Relaxed crystal structures

Nb3P (P42/n), relaxed in r2SCAN:
{"group": "P4_2/n", "origin": 2, "cell": {"a": 10.14, "c": 5.115}, "sites": [["Nb", "8g", 0.0364, 0.5587, 0.2383], ["Nb", "8g", 0.1048, 0.2371, 0.0169], ["Nb", "8g", 0.1534, 0.664, 0.7239], ["P", "8g", 0.0431, 0.2255, 0.5211]]}

Zr3P (P42/n), relaxed in r2SCAN:
{"group": "P4_2/n", "origin": 2, "cell": {"a": 10.842, "c": 5.372}, "sites": [["Zr", "8g", 0.0347, 0.5705, 0.2348], ["Zr", "8g", 0.1131, 0.2222, 0.029], ["Zr", "8g", 0.1425, 0.6654, 0.7118], ["P", "8g", 0.0438, 0.2086, 0.5377]]}

Ti3P (P42/n), relaxed in r2SCAN:
{"group": "P4_2/n", "origin": 2, "cell": {"a": 9.935, "c": 4.981}, "sites": [["Ti", "8g", 0.0338, 0.5695, 0.2393], ["Ti", "8g", 0.1103, 0.2211, 0.0317], ["Ti", "8g", 0.1425, 0.6665, 0.7141], ["P", "8g", 0.0437, 0.2082, 0.5367]]}

Hf3P (P42/n), relaxed in r2SCAN:
{"group": "P4_2/n", "origin": 2, "cell": {"a": 10.676, "c": 5.296}, "sites": [["Hf", "8g", 0.0343, 0.5689, 0.2387], ["Hf", "8g", 0.112, 0.2225, 0.0293], ["Hf", "8g", 0.1427, 0.6655, 0.7182], ["P", "8g", 0.0446, 0.2094, 0.5363]]}

Ta3P (P42/n), relaxed in r2SCAN:
{"group": "P4_2/n", "origin": 2, "cell": {"a": 10.165, "c": 5.027}, "sites": [["Ta", "8g", 0.0442, 0.5536, 0.2459], ["Ta", "8g", 0.1045, 0.2452, 0.0063], ["Ta", "8g", 0.1552, 0.6596, 0.7405], ["P", "8g", 0.0425, 0.2397, 0.5083]]}
